Relaxed point defects in ScInSe3 (Fddd)

Each is one defect in a periodic cell, named by the atoms that it adds and removes. Nearby atoms may have rearranged, and its site needn't be the most stable one. Unless it was free, the lattice is the bulk crystal's, which may come from another functional.

One Se vacancy (In12Sc12Se35, charge +2), loosely relaxed in r2SCAN:
59
Lattice="11.2889 0 0 5.6444 0 -11.5987 5.6444 11.7308 0" pbc="T T T"
Sc 7.054 0.804 -10.892
Se 15.676 1.005 -10.64
Se 9.694 1.095 -10.557
Se 9.928 4.838 -10.562
Se 15.433 4.909 -10.61
Sc 12.68 4.951 -10.579
Se 9.787 8.837 -10.614
Se 15.606 8.803 -10.615
Sc 18.333 8.804 -10.546
In 15.519 6.871 -8.755
In 9.888 10.769 -8.757
In 10.071 2.933 -8.68
In 15.334 2.938 -8.731
Se 12.7 2.996 -8.701
Se 12.698 6.841 -8.7
Se 18.345 6.874 -8.703
Se 18.337 10.732 -8.703
In 15.491 10.766 -8.652
Se 12.693 11.035 -8.703
In 9.873 6.867 -8.649
Se 4.405 1.091 -6.854
Sc 18.354 8.805 -6.859
Se 9.713 1.008 -6.778
Se 15.485 4.84 -6.846
Se 9.971 4.902 -6.799
Sc 12.727 4.949 -6.818
Se 9.795 8.805 -6.791
Se 15.608 8.834 -6.792
Sc 7.045 0.797 -6.506
Se 7.147 6.801 -4.873
Se 6.971 2.909 -4.847
Sc 4.219 2.971 -4.764
Se 12.784 2.953 -4.839
Se 12.616 6.833 -4.814
Sc 9.878 6.859 -4.782
Se 12.801 10.686 -4.766
Sc 15.57 10.705 -4.768
Se 18.274 10.724 -4.832
In 12.68 4.877 -2.97
In 7.059 8.715 -3.046
Se 9.881 0.897 -2.907
Se 4.237 1.042 -2.905
In 7.069 0.986 -2.913
In 12.698 0.989 -2.89
Se 4.228 4.877 -2.906
Se 9.88 4.949 -2.907
Se 9.88 8.752 -2.906
Se 15.53 8.805 -2.907
In 7.064 4.888 -2.841
In 12.718 8.717 -2.761
Se 12.778 2.909 -0.957
Sc 4.236 2.97 -1.048
Se 6.96 2.961 -0.978
Se 7.133 6.832 -0.988
Sc 9.871 6.856 -1.038
Se 6.953 10.691 -1.039
Se 12.771 10.723 -0.973
Sc 15.47 10.701 -1.047
Se 12.601 6.804 -0.939

One Se vacancy (In12Sc12Se35, charge -2), relaxed in r2SCAN:
59
Lattice="11.2889 0 0 5.6444 0 -11.5987 5.6444 11.7308 0" pbc="T T T"
Se 9.834 1.022 -10.675
Se 10.08 4.831 -10.709
Se 15.396 4.901 -10.661
Sc 7.068 0.887 -10.579
Se 15.634 0.94 -10.638
Se 9.827 8.779 -10.603
Se 15.664 8.78 -10.616
Sc 18.386 8.76 -10.582
Sc 12.737 5.246 -10.491
Se 7.078 2.838 -8.773
In 9.934 2.918 -8.778
Se 12.754 3.108 -8.849
In 15.541 6.84 -8.767
In 9.848 10.738 -8.764
In 9.827 6.831 -8.694
Se 18.331 6.813 -8.699
Se 18.355 10.639 -8.66
In 15.528 10.705 -8.665
Se 12.72 10.764 -8.687
In 15.549 2.919 -8.647
Se 12.712 6.95 -8.582
Se 9.973 4.906 -6.858
Se 4.312 0.934 -6.835
Se 9.813 0.931 -6.84
Sc 7.051 0.981 -6.785
Sc 12.716 4.923 -6.786
Se 15.425 4.891 -6.816
Se 9.755 8.729 -6.788
Sc 18.332 8.699 -6.761
Se 15.61 8.788 -6.775
Se 6.817 2.979 -5.114
Se 12.744 2.947 -4.99
Se 12.603 6.873 -4.865
Se 18.241 10.656 -4.854
Sc 4.189 2.899 -4.833
Sc 9.864 6.826 -4.776
Sc 15.504 10.764 -4.776
Se 7.165 6.805 -4.749
Se 12.818 10.894 -4.725
In 12.708 4.882 -3.056
In 7.054 8.767 -2.952
Se 9.948 0.947 -2.915
Se 4.086 1.021 -2.918
Se 4.143 4.777 -2.898
Se 9.965 4.918 -2.901
Se 9.905 8.754 -2.928
Se 15.512 8.844 -2.91
In 12.659 0.944 -2.842
In 7.046 1.316 -2.795
In 12.692 8.885 -2.814
In 7.104 4.546 -2.609
Sc 3.951 2.894 -1.073
Sc 9.945 6.847 -1.051
Se 12.657 6.889 -0.982
Sc 15.5 10.748 -1.044
Se 12.675 2.9 -0.91
Se 7.276 6.967 -0.854
Se 6.948 10.71 -0.947
Se 12.831 10.682 -0.844

One Se vacancy (In12Sc12Se35, charge -1, atomic moments summing to 0.7 μB), loosely relaxed in r2SCAN:
59
Lattice="11.2889 0 0 5.6444 0 -11.5987 5.6444 11.7308 0" pbc="T T T"
Se 9.817 1.041 -10.671
Se 10.053 4.856 -10.692
Se 15.371 4.905 -10.665
Sc 7.064 0.928 -10.579
Se 15.631 0.957 -10.628
Se 9.813 8.82 -10.609
Se 15.642 8.791 -10.619
Sc 18.368 8.813 -10.586
Sc 12.71 5.244 -10.477
Se 7.073 2.888 -8.756
In 9.953 2.928 -8.781
Se 12.74 3.112 -8.83
In 15.532 6.852 -8.765
In 15.559 2.933 -8.666
In 9.822 6.85 -8.681
Se 18.338 6.86 -8.737
In 15.501 10.739 -8.666
Se 18.348 10.69 -8.688
In 9.836 10.764 -8.739
Se 12.712 10.811 -8.69
Se 12.707 6.951 -8.549
Se 9.967 4.906 -6.856
Se 4.327 0.987 -6.806
Sc 7.053 1.036 -6.809
Se 9.802 0.958 -6.825
Sc 12.706 4.903 -6.786
Se 15.434 4.896 -6.821
Sc 18.353 8.739 -6.781
Se 9.784 8.76 -6.8
Se 15.621 8.817 -6.792
Se 12.796 2.95 -4.898
Se 6.925 2.969 -4.936
Se 7.124 6.844 -4.863
Se 12.809 10.751 -4.869
Sc 4.252 2.964 -4.791
Sc 9.781 6.816 -4.787
Se 12.546 6.819 -4.827
Se 18.251 10.708 -4.842
Sc 15.534 10.755 -4.801
In 7.074 0.994 -3.052
In 12.731 4.886 -2.986
In 6.988 8.723 -3
Se 9.894 0.936 -2.916
In 12.713 0.944 -2.873
Se 4.23 1.07 -2.873
Se 4.216 4.818 -2.879
Se 9.894 4.919 -2.901
Se 9.858 8.747 -2.94
In 12.633 8.831 -2.853
Se 15.501 8.857 -2.918
In 7.261 4.154 -2.165
Sc 9.896 6.855 -1.055
Se 12.675 2.903 -0.955
Sc 3.979 2.962 -1.049
Se 7.22 6.861 -0.952
Se 12.621 6.889 -0.987
Se 6.961 10.745 -0.982
Sc 15.526 10.744 -1.036
Se 12.81 10.726 -0.95

One Sc vacancy (In12Sc11Se36, charge -3), relaxed in r2SCAN:
59
Lattice="11.2889 0 0 5.6444 0 -11.5987 5.6444 11.7308 0" pbc="T T T"
Se 9.822 0.94 -10.785
Se 15.621 1.017 -10.786
Se 9.952 4.949 -10.684
Se 9.81 8.738 -10.699
Se 15.404 4.939 -10.605
Se 15.646 8.748 -10.604
Sc 12.664 4.87 -10.524
Sc 18.389 8.843 -10.525
In 9.899 2.837 -8.971
In 9.874 10.842 -8.987
In 16.047 2.879 -8.907
In 14.975 10.809 -8.927
Se 12.585 2.954 -8.696
In 15.497 6.846 -8.679
Se 18.341 6.947 -8.66
Se 18.484 10.738 -8.689
Se 12.683 6.748 -8.65
In 9.844 6.827 -8.609
Se 7.283 3.116 -8.304
Se 12.468 10.559 -8.282
Se 9.758 0.842 -6.907
Se 4.356 1.107 -6.897
Se 15.4 4.758 -6.922
Se 15.654 8.935 -6.932
Sc 7.058 0.987 -6.763
Sc 12.665 4.783 -6.803
Se 9.792 8.76 -6.754
Sc 18.386 8.91 -6.8
Se 9.966 4.9 -6.75
Sc 9.877 6.833 -4.851
Sc 4.229 2.927 -4.841
Se 12.81 2.895 -4.831
Se 12.619 6.767 -4.766
Se 7.131 6.923 -4.759
Sc 15.527 10.749 -4.839
Se 18.234 10.801 -4.846
Se 6.961 2.852 -4.7
Se 12.788 10.842 -4.694
Se 15.488 8.863 -2.951
Se 9.922 0.917 -2.943
Se 4.172 1.038 -2.943
Se 4.269 4.823 -2.948
In 12.732 4.826 -2.931
Se 9.833 4.94 -2.931
Se 9.92 8.733 -2.93
In 7.065 8.885 -2.944
In 7.056 0.987 -2.797
In 7.046 4.914 -2.825
In 12.721 8.778 -2.831
In 12.689 0.986 -2.623
Sc 9.875 6.828 -1.077
Sc 4.163 2.907 -1.013
Se 12.76 3.068 -0.973
Se 6.987 10.627 -0.979
Sc 15.58 10.767 -1.009
Se 6.917 2.983 -0.945
Se 7.165 6.808 -0.938
Se 12.588 6.885 -0.943
Se 12.823 10.71 -0.95

One In vacancy (In11Sc12Se36, charge -3), relaxed in r2SCAN:
59
Lattice="11.2889 0 0 5.6444 0 -11.5987 5.6444 11.7308 0" pbc="T T T"
Sc 7.06 0.987 -10.563
Se 9.78 0.987 -10.609
Se 15.628 0.965 -10.605
Sc 12.661 4.843 -10.632
Se 9.947 4.865 -10.616
Se 15.418 4.916 -10.634
Se 9.812 8.821 -10.615
Se 15.632 8.768 -10.633
Sc 18.388 8.853 -10.63
In 9.857 2.939 -8.753
In 15.52 6.844 -8.756
In 15.543 2.945 -8.654
Se 12.691 2.997 -8.685
In 9.87 6.839 -8.685
Se 12.683 6.798 -8.747
Se 18.356 6.89 -8.745
In 9.905 10.744 -8.748
In 15.494 10.735 -8.652
Se 18.35 10.691 -8.687
Se 12.697 10.842 -8.656
Se 7.061 2.847 -8.65
Se 4.319 0.997 -6.798
Se 9.792 0.959 -6.799
Se 9.96 4.925 -6.79
Sc 12.695 4.936 -6.817
Se 15.405 4.898 -6.815
Se 9.791 8.759 -6.794
Se 15.633 8.79 -6.809
Sc 18.345 8.76 -6.816
Sc 7.057 0.981 -6.612
Se 6.842 2.993 -4.893
Se 12.776 3.018 -4.874
Se 12.908 10.715 -4.883
Se 18.263 10.68 -4.882
Sc 4.225 2.893 -4.757
Sc 9.875 6.838 -4.787
Se 12.586 6.843 -4.821
Se 7.166 6.852 -4.817
Sc 15.524 10.793 -4.754
In 12.741 4.885 -2.965
In 7.032 8.816 -2.97
Se 4.059 0.989 -2.937
Se 10.05 0.965 -2.928
In 7.121 4.669 -2.85
Se 4.216 4.818 -2.889
Se 9.906 4.928 -2.91
Se 9.849 8.752 -2.906
Se 15.538 8.866 -2.894
In 12.645 9.009 -2.853
In 12.698 0.976 -2.752
Sc 4.269 2.854 -1.084
Se 7.162 6.747 -1.068
Se 12.59 6.935 -1.065
Sc 15.488 10.816 -1.084
Sc 9.874 6.833 -1.04
Se 6.925 2.921 -0.891
Se 12.81 2.967 -0.887
Se 6.949 10.714 -0.89
Se 12.831 10.761 -0.896

One In vacancy (In11Sc12Se36, charge -2, atomic moments summing to 0.6 μB), loosely relaxed in r2SCAN:
59
Lattice="11.2889 0 0 5.6444 0 -11.5987 5.6444 11.7308 0" pbc="T T T"
Sc 7.056 0.982 -10.56
Se 9.781 0.991 -10.607
Se 15.625 0.969 -10.608
Sc 12.67 4.845 -10.634
Se 9.949 4.868 -10.614
Se 15.425 4.919 -10.624
Se 9.811 8.82 -10.612
Se 15.627 8.772 -10.63
Sc 18.381 8.856 -10.635
In 9.874 2.939 -8.756
In 15.524 6.849 -8.753
In 9.889 10.748 -8.756
In 15.53 2.939 -8.666
Se 12.698 2.995 -8.688
In 9.872 6.841 -8.679
Se 12.692 6.794 -8.741
Se 18.355 6.893 -8.743
In 15.503 10.74 -8.664
Se 18.346 10.694 -8.688
Se 12.699 10.806 -8.68
Se 7.059 2.879 -8.647
Se 4.317 0.993 -6.805
Se 9.797 0.962 -6.806
Se 9.959 4.919 -6.791
Sc 12.696 4.936 -6.816
Se 15.423 4.875 -6.805
Se 9.794 8.762 -6.794
Se 15.623 8.807 -6.804
Sc 18.351 8.76 -6.818
Sc 7.063 0.95 -6.68
Se 12.734 3.025 -4.859
Se 12.905 10.741 -4.873
Se 18.297 10.669 -4.866
Sc 4.157 2.89 -4.767
Se 6.851 2.904 -4.845
Se 7.16 6.83 -4.822
Sc 9.876 6.837 -4.785
Se 12.592 6.859 -4.825
Sc 15.576 10.794 -4.764
In 12.755 4.909 -2.958
In 7.017 8.794 -2.959
Se 4.074 1.004 -2.936
Se 10.032 0.961 -2.935
Se 4.224 4.818 -2.903
Se 9.907 4.927 -2.905
Se 9.848 8.752 -2.907
Se 15.532 8.869 -2.901
In 12.688 0.978 -2.766
In 7.134 4.714 -2.826
In 12.627 8.991 -2.824
Sc 4.264 2.873 -1.073
Sc 15.487 10.812 -1.078
Se 7.161 6.777 -1.044
Sc 9.878 6.838 -1.034
Se 12.596 6.918 -1.049
Se 6.93 2.916 -0.918
Se 12.806 2.965 -0.895
Se 6.952 10.727 -0.904
Se 12.82 10.777 -0.909

One interstitial Sc atom (In12Sc13Se36, charge +3), relaxed in r2SCAN:
61
Lattice="11.2889 0 0 5.6444 0 -11.5987 5.6444 11.7308 0" pbc="T T T"
Se 15.627 0.929 -10.596
Sc 7.065 1.041 -10.607
Se 9.798 0.987 -10.609
Sc 12.689 4.835 -10.611
Se 9.957 4.883 -10.61
Se 15.415 4.942 -10.593
Se 9.887 8.839 -10.585
Sc 12.681 8.802 -10.606
Se 15.515 8.769 -10.582
Sc 18.33 8.808 -10.63
In 9.879 2.935 -8.753
Se 18.329 6.917 -8.765
Se 18.351 10.693 -8.764
Se 7.06 2.866 -8.698
In 15.52 2.93 -8.669
Se 12.698 3.009 -8.697
In 15.576 6.793 -8.669
Se 12.656 6.853 -8.744
In 9.825 10.813 -8.668
Se 12.735 10.75 -8.741
In 9.772 6.743 -8.581
In 15.613 10.844 -8.582
Se 4.334 1.004 -6.776
Sc 7.058 1.004 -6.795
Sc 12.696 4.876 -6.796
Se 15.422 4.862 -6.781
Se 9.771 8.765 -6.81
Se 15.618 8.831 -6.798
Sc 18.339 8.809 -6.85
Se 9.783 1.001 -6.745
Se 9.973 4.861 -6.74
Se 7.125 6.81 -4.857
Se 18.276 10.791 -4.864
Sc 4.23 2.932 -4.754
Se 6.962 2.872 -4.844
Se 12.787 3 -4.839
Sc 9.869 6.845 -4.771
Se 12.6 6.831 -4.826
Se 12.801 10.771 -4.824
Sc 15.53 10.755 -4.768
In 7.057 8.804 -3.091
In 7.041 0.965 -2.957
In 12.706 1.031 -2.964
In 7.043 4.841 -2.962
In 12.724 4.912 -2.956
Se 9.922 0.943 -2.896
Se 4.211 1.015 -2.889
Se 4.251 4.846 -2.883
Se 9.828 4.935 -2.895
Se 9.832 8.75 -2.895
In 12.699 8.799 -2.905
Se 15.569 8.848 -2.895
Sc 9.894 6.813 -1.054
Sc 15.504 10.781 -1.06
Sc 4.23 2.923 -1.011
Se 12.779 2.876 -1.026
Se 6.972 2.994 -1.026
Se 12.611 6.894 -1.003
Se 12.788 10.71 -1.009
Se 7.141 6.909 -0.925
Se 6.969 10.698 -0.924

One interstitial In atom (In13Sc12Se36, charge +3), relaxed in r2SCAN:
61
Lattice="11.2889 0 0 5.6444 0 -11.5987 5.6444 11.7308 0" pbc="T T T"
Se 15.622 0.945 -10.598
Se 9.787 0.994 -10.617
Sc 7.054 1.08 -10.605
Sc 12.706 4.788 -10.603
Se 9.973 4.872 -10.616
Se 15.428 4.918 -10.598
Se 9.847 8.845 -10.576
In 12.69 8.805 -10.618
Se 15.552 8.761 -10.577
Sc 18.34 8.806 -10.623
Se 12.667 6.826 -8.757
Se 18.33 6.913 -8.752
Se 18.345 10.7 -8.757
Se 12.732 10.762 -8.756
Se 7.064 2.873 -8.681
In 9.883 2.933 -8.749
In 15.523 2.931 -8.657
Se 12.7 2.993 -8.675
In 15.574 6.784 -8.678
In 9.815 10.818 -8.676
In 9.78 6.754 -8.594
In 15.597 10.833 -8.589
Sc 18.34 8.812 -6.854
Se 4.338 0.999 -6.772
Sc 7.061 1.009 -6.769
Sc 12.691 4.883 -6.778
Se 15.42 4.867 -6.777
Se 9.779 8.768 -6.812
Se 15.614 8.827 -6.798
Se 9.782 0.992 -6.748
Se 9.972 4.875 -6.747
Se 6.956 2.879 -4.852
Se 12.783 3.002 -4.85
Sc 4.221 2.933 -4.76
Se 7.124 6.831 -4.841
Se 12.6 6.84 -4.821
Sc 9.868 6.858 -4.773
Sc 15.528 10.736 -4.775
Se 12.799 10.766 -4.825
Se 18.277 10.778 -4.845
In 7.033 0.958 -2.966
In 12.706 1.039 -2.989
In 7.036 4.845 -2.987
In 12.731 4.919 -2.963
In 7.062 8.806 -3.05
Se 9.919 0.939 -2.908
Se 4.208 1.017 -2.897
Se 4.252 4.849 -2.89
Se 9.828 4.933 -2.906
Se 9.852 8.747 -2.881
In 12.7 8.803 -2.88
Se 15.556 8.85 -2.881
Sc 9.913 6.793 -1.057
Sc 15.485 10.797 -1.062
Sc 4.227 2.924 -1.016
Se 12.772 2.878 -1.043
Se 6.971 2.992 -1.05
Se 12.623 6.878 -0.995
Se 12.776 10.726 -0.999
Se 7.153 6.898 -0.924
Se 6.956 10.713 -0.936

One interstitial In atom (In13Sc12Se36, charge +1), relaxed in r2SCAN:
61
Lattice="11.2889 0 0 5.6444 0 -11.5987 5.6444 11.7308 0" pbc="T T T"
Se 9.723 8.589 -11.047
Se 9.845 0.938 -10.757
Se 15.695 1.179 -10.834
Sc 7.099 1.074 -10.676
Se 15.613 8.79 -10.672
Sc 18.368 8.802 -10.681
Sc 12.696 4.909 -10.649
Se 15.39 4.968 -10.553
Se 9.979 4.846 -10.473
In 11.114 9.032 -8.892
In 10.256 2.69 -8.844
Se 18.099 6.923 -8.758
In 20.804 11.335 -8.801
Se 7.216 2.901 -8.711
Se 12.877 3.051 -8.695
Se 12.594 6.804 -8.672
In 15.282 6.95 -8.748
Se 18.273 10.61 -8.712
In 15.571 10.708 -8.668
Se 12.924 10.933 -8.734
In 15.846 3.117 -8.601
In 9.163 6.107 -8.272
Se 9.875 0.944 -6.809
Se 9.651 8.349 -6.783
Sc 7.138 1.09 -6.735
Se 4.448 1.175 -6.708
Sc 12.704 4.856 -6.728
Se 15.423 4.98 -6.741
Se 15.573 8.801 -6.749
Sc 18.255 8.759 -6.749
Se 10.012 4.521 -6.482
Se 18.302 10.723 -4.851
Se 12.8 10.788 -4.858
Se 12.832 2.945 -4.801
Se 7.169 6.819 -4.768
Se 12.622 6.835 -4.835
Sc 15.545 10.782 -4.788
Se 6.983 2.952 -4.747
Sc 4.254 3.062 -4.749
Sc 9.909 6.664 -4.684
In 6.923 0.944 -2.963
Se 9.862 0.971 -2.967
In 12.743 4.919 -2.974
In 7.185 8.829 -2.96
Se 15.567 8.869 -2.983
Se 4.18 1.074 -2.938
Se 9.946 8.7 -2.936
In 12.821 8.792 -2.863
In 12.596 0.99 -2.84
Se 9.911 4.846 -2.764
Se 4.242 4.907 -2.825
In 7.075 4.909 -2.795
Sc 15.543 10.783 -1.058
Sc 4.204 2.923 -1.032
Se 6.922 2.973 -0.952
Se 12.795 2.966 -1.003
Sc 9.917 6.841 -1.012
Se 12.624 6.843 -1.011
Se 7.181 6.859 -0.961
Se 6.979 10.773 -0.998
Se 12.803 10.766 -1.021

Se in place of one Sc atom (In12Sc11Se37, charge +1), loosely relaxed in r2SCAN:
60
Lattice="11.2889 0 0 5.6444 0 -11.5987 5.6444 11.7308 0" pbc="T T T"
Se 9.739 1.004 -10.591
Se 15.675 0.955 -10.59
Se 9.984 4.856 -10.625
Sc 12.715 4.92 -10.587
Se 15.437 4.891 -10.639
Se 9.779 8.83 -10.627
Se 15.612 8.796 -10.643
Sc 18.334 8.783 -10.591
Se 7.057 0.981 -10.401
Se 7.061 2.84 -8.765
In 15.525 6.842 -8.797
Se 12.697 10.851 -8.764
In 9.974 2.936 -8.732
In 15.478 2.927 -8.654
Se 12.717 2.984 -8.714
In 9.872 6.838 -8.69
Se 12.706 6.817 -8.699
Se 18.34 6.877 -8.697
In 9.787 10.749 -8.734
In 15.563 10.75 -8.663
Se 18.331 10.712 -8.713
Se 4.338 0.992 -6.781
Se 9.78 0.957 -6.787
Se 9.964 4.907 -6.813
Sc 12.71 4.916 -6.821
Se 15.453 4.865 -6.82
Se 9.794 8.776 -6.821
Se 15.594 8.817 -6.823
Sc 18.337 8.789 -6.824
Sc 7.059 0.982 -6.681
Se 6.97 2.961 -4.88
Se 12.778 10.736 -4.877
Sc 4.22 2.934 -4.799
Se 12.787 2.939 -4.832
Sc 9.877 6.836 -4.772
Se 12.601 6.801 -4.803
Se 7.151 6.894 -4.801
Sc 15.527 10.739 -4.806
Se 18.249 10.745 -4.83
In 7.056 0.986 -2.99
Se 4.255 4.878 -2.954
Se 15.493 8.8 -2.96
Se 9.831 0.902 -2.914
Se 4.28 1.044 -2.912
In 12.69 0.982 -2.851
Se 9.847 4.927 -2.914
In 12.677 4.868 -2.942
Se 9.91 8.75 -2.911
In 7.085 8.825 -2.938
In 7.043 4.912 -2.822
In 12.703 8.783 -2.81
Sc 4.237 3 -1.094
Sc 15.517 10.664 -1.097
Se 6.954 2.946 -0.987
Se 12.809 2.928 -1.017
Se 7.151 6.844 -0.963
Sc 9.879 6.831 -1.035
Se 12.605 6.843 -0.959
Se 12.8 10.747 -0.977
Se 6.947 10.764 -1.017

Se in place of one Sc atom (In12Sc11Se37, charge -1), loosely relaxed in r2SCAN:
60
Lattice="11.2889 0 0 5.6444 0 -11.5987 5.6444 11.7308 0" pbc="T T T"
Se 9.681 1.049 -10.589
Se 15.699 0.958 -10.621
Se 9.987 4.91 -10.646
Sc 12.731 4.864 -10.556
Se 15.467 4.905 -10.649
Se 9.783 8.84 -10.606
Se 15.619 8.803 -10.625
Sc 18.339 8.787 -10.6
Se 7.063 0.988 -10.545
In 15.553 6.827 -8.789
Se 18.33 10.728 -8.755
Se 12.706 10.977 -8.771
In 15.619 2.92 -8.659
In 9.703 2.996 -8.749
Se 12.708 2.957 -8.691
Se 12.734 6.784 -8.682
In 9.907 6.851 -8.686
Se 18.354 6.925 -8.703
In 9.822 10.8 -8.744
In 15.525 10.79 -8.653
Se 7.054 3.284 -8.182
Se 9.802 0.966 -6.76
Sc 12.712 4.846 -6.824
Se 9.996 4.941 -6.796
Se 15.422 4.879 -6.786
Se 9.798 8.798 -6.824
Se 15.6 8.822 -6.835
Sc 18.34 8.839 -6.83
Se 4.336 0.997 -6.743
Sc 7.083 1.126 -6.724
Se 18.216 10.802 -4.955
Se 12.761 10.777 -4.882
Sc 4.224 2.936 -4.796
Se 12.804 2.926 -4.817
Sc 9.886 6.847 -4.785
Se 12.598 6.759 -4.803
Se 7.151 6.869 -4.836
Sc 15.481 10.743 -4.835
Se 6.981 2.911 -4.682
In 7.05 8.826 -3.09
Se 15.44 8.783 -2.999
In 7.076 0.932 -2.91
Se 9.883 0.863 -2.894
Se 4.262 1.035 -2.891
In 12.648 4.833 -2.925
Se 4.247 4.867 -2.924
Se 9.835 4.947 -2.907
Se 9.926 8.754 -2.936
In 12.691 8.772 -2.876
In 12.765 0.864 -2.817
In 7.023 4.886 -2.737
Sc 4.217 2.986 -1.055
Se 6.984 10.509 -1.13
Sc 15.562 10.622 -1.113
Se 12.787 2.861 -1.029
Se 12.583 6.845 -0.972
Sc 9.843 6.855 -1.027
Se 12.826 10.708 -0.985
Se 6.93 2.908 -0.904
Se 7.142 6.794 -0.92

Se in place of one Sc atom (In12Sc11Se37, charge -3), relaxed in r2SCAN:
60
Lattice="11.2889 0 0 5.6444 0 -11.5987 5.6444 11.7308 0" pbc="T T T"
Se 15.752 0.937 -10.659
Se 7.046 0.983 -10.668
Se 9.656 1.032 -10.652
Se 9.987 4.899 -10.637
Sc 12.737 4.875 -10.582
Se 15.466 4.912 -10.635
Se 9.774 8.81 -10.63
Se 15.584 8.788 -10.634
Sc 18.313 8.829 -10.584
In 9.685 2.944 -8.771
In 15.525 6.849 -8.776
In 10.037 10.764 -8.761
Se 12.688 2.948 -8.741
In 15.579 2.878 -8.658
In 9.878 6.844 -8.677
Se 12.712 6.756 -8.69
Se 18.334 6.942 -8.692
In 15.464 10.813 -8.655
Se 18.356 10.755 -8.748
Se 7.017 3.169 -8.259
Se 12.731 10.576 -8.299
Sc 7.053 0.991 -6.784
Sc 12.707 4.812 -6.83
Se 9.983 4.917 -6.8
Se 15.425 4.876 -6.795
Se 9.773 8.771 -6.807
Se 15.62 8.82 -6.796
Sc 18.337 8.889 -6.831
Se 4.309 0.98 -6.723
Se 9.787 0.982 -6.727
Se 18.206 10.83 -4.961
Se 12.853 2.868 -4.948
Se 12.598 6.788 -4.854
Se 7.145 6.903 -4.857
Sc 4.269 2.941 -4.809
Se 6.995 2.88 -4.752
Sc 9.876 6.84 -4.795
Se 12.763 10.823 -4.758
Sc 15.491 10.76 -4.817
In 7.065 8.862 -3.08
In 12.695 4.825 -3.048
Se 4.303 4.89 -2.956
Se 15.448 8.799 -2.972
Se 9.901 0.903 -2.878
In 7.064 0.984 -2.875
Se 4.215 1.054 -2.883
Se 9.804 4.949 -2.923
Se 9.946 8.742 -2.934
In 12.711 0.974 -2.79
In 7.038 4.887 -2.796
In 12.71 8.795 -2.826
Sc 4.179 3.012 -1.071
Se 12.747 3.074 -1.067
Se 7.002 10.577 -1.107
Sc 15.569 10.659 -1.082
Sc 9.878 6.845 -1.015
Se 6.915 2.927 -0.9
Se 7.156 6.797 -0.932
Se 12.6 6.905 -0.937
Se 12.833 10.748 -0.929

Se in place of one In atom (In11Sc12Se37, charge +1), loosely relaxed in r2SCAN:
60
Lattice="11.2889 0 0 5.6444 0 -11.5987 5.6444 11.7308 0" pbc="T T T"
Sc 7.082 0.968 -10.592
Se 9.811 1.002 -10.599
Se 15.643 0.963 -10.619
Se 9.961 4.869 -10.62
Sc 12.696 4.925 -10.552
Se 15.42 4.908 -10.603
Se 9.79 8.814 -10.626
Se 15.628 8.792 -10.625
Sc 18.352 8.794 -10.554
In 15.499 6.865 -8.771
In 9.914 10.743 -8.764
Se 7.048 2.905 -8.742
In 9.863 2.939 -8.738
In 15.466 2.918 -8.667
Se 12.688 2.999 -8.681
Se 12.69 6.826 -8.659
Se 18.324 6.869 -8.667
Se 18.371 10.697 -8.676
Se 12.724 10.772 -8.731
In 15.592 10.763 -8.665
In 9.852 6.848 -8.644
Sc 7.06 0.978 -6.929
Se 4.328 0.991 -6.794
Se 9.79 0.953 -6.784
Se 9.966 4.913 -6.774
Sc 12.696 4.918 -6.825
Se 15.441 4.863 -6.787
Se 9.778 8.778 -6.777
Se 15.585 8.831 -6.787
Sc 18.333 8.773 -6.821
Se 6.989 2.809 -4.824
Sc 4.231 2.968 -4.845
Se 12.825 2.958 -4.81
Se 7.165 6.84 -4.76
Sc 9.902 6.846 -4.76
Se 12.641 6.846 -4.767
Se 18.251 10.732 -4.804
Se 12.667 10.84 -4.835
Sc 15.518 10.75 -4.788
Se 6.813 0.934 -3.186
In 12.332 1.003 -2.956
Se 9.736 0.926 -2.926
Se 4.41 0.996 -2.919
Se 4.325 4.817 -2.918
Se 9.91 4.93 -2.896
In 12.775 4.898 -2.913
Se 9.908 8.746 -2.883
In 7.084 8.802 -2.91
Se 15.489 8.855 -2.918
In 7.122 4.933 -2.725
In 12.721 8.722 -2.71
Se 12.937 2.811 -1.1
Se 6.924 10.831 -1.055
Sc 4.384 2.955 -0.99
Sc 9.899 6.827 -1.013
Se 12.753 10.711 -0.963
Sc 15.459 10.754 -1.03
Se 7.042 2.973 -0.942
Se 12.626 6.778 -0.892
Se 7.17 6.89 -0.913

Sc in place of one Se atom (In12Sc13Se35, charge +1), relaxed in r2SCAN:
60
Lattice="11.2889 0 0 5.6444 0 -11.5987 5.6444 11.7308 0" pbc="T T T"
Se 15.52 0.946 -10.666
Se 9.964 1.046 -10.72
Se 10.083 4.834 -10.725
Se 15.434 4.909 -10.699
Sc 12.733 0.766 -10.621
Sc 7.051 0.926 -10.649
Sc 12.751 5.253 -10.634
Sc 18.386 8.703 -10.588
Se 9.825 8.814 -10.563
Se 15.668 8.829 -10.576
Se 12.792 2.995 -9.033
Se 7.094 2.828 -8.781
In 9.891 2.966 -8.786
In 15.533 6.837 -8.781
In 15.64 3.02 -8.654
In 9.854 6.821 -8.703
Se 18.328 6.869 -8.664
In 9.931 10.675 -8.672
Se 18.33 10.739 -8.69
Se 12.691 10.819 -8.712
Se 12.716 6.861 -8.628
In 15.406 10.602 -8.569
Se 9.797 0.93 -6.898
Se 4.317 0.983 -6.9
Se 9.981 4.881 -6.876
Sc 7.046 1.01 -6.757
Sc 12.711 4.874 -6.812
Se 15.421 4.908 -6.819
Se 9.731 8.719 -6.778
Se 15.594 8.742 -6.711
Sc 18.316 8.675 -6.654
Se 12.729 2.909 -5.018
Se 6.843 2.958 -4.997
Se 12.576 6.836 -4.979
Se 18.253 10.728 -4.87
Sc 4.189 2.911 -4.833
Se 7.138 6.777 -4.767
Sc 9.848 6.81 -4.765
Sc 15.519 10.785 -4.777
Se 12.829 11.015 -4.583
In 12.662 4.875 -3.112
In 12.675 8.818 -3.081
Se 4.086 1.036 -2.951
Se 4.076 4.844 -2.953
In 7.07 8.807 -3.018
Se 9.902 8.769 -2.95
Se 9.981 0.948 -2.913
Se 9.95 4.926 -2.879
Se 15.516 8.851 -2.917
In 12.674 1.021 -2.816
In 7.083 1.503 -2.631
In 7.021 4.76 -2.585
Sc 3.99 2.956 -1.144
Sc 9.958 6.882 -1.059
Se 12.68 7.018 -1.084
Sc 15.591 10.717 -1.079
Se 7.001 10.749 -0.953
Se 12.697 2.944 -0.875
Se 7.295 7.124 -0.838
Se 12.863 10.664 -0.832
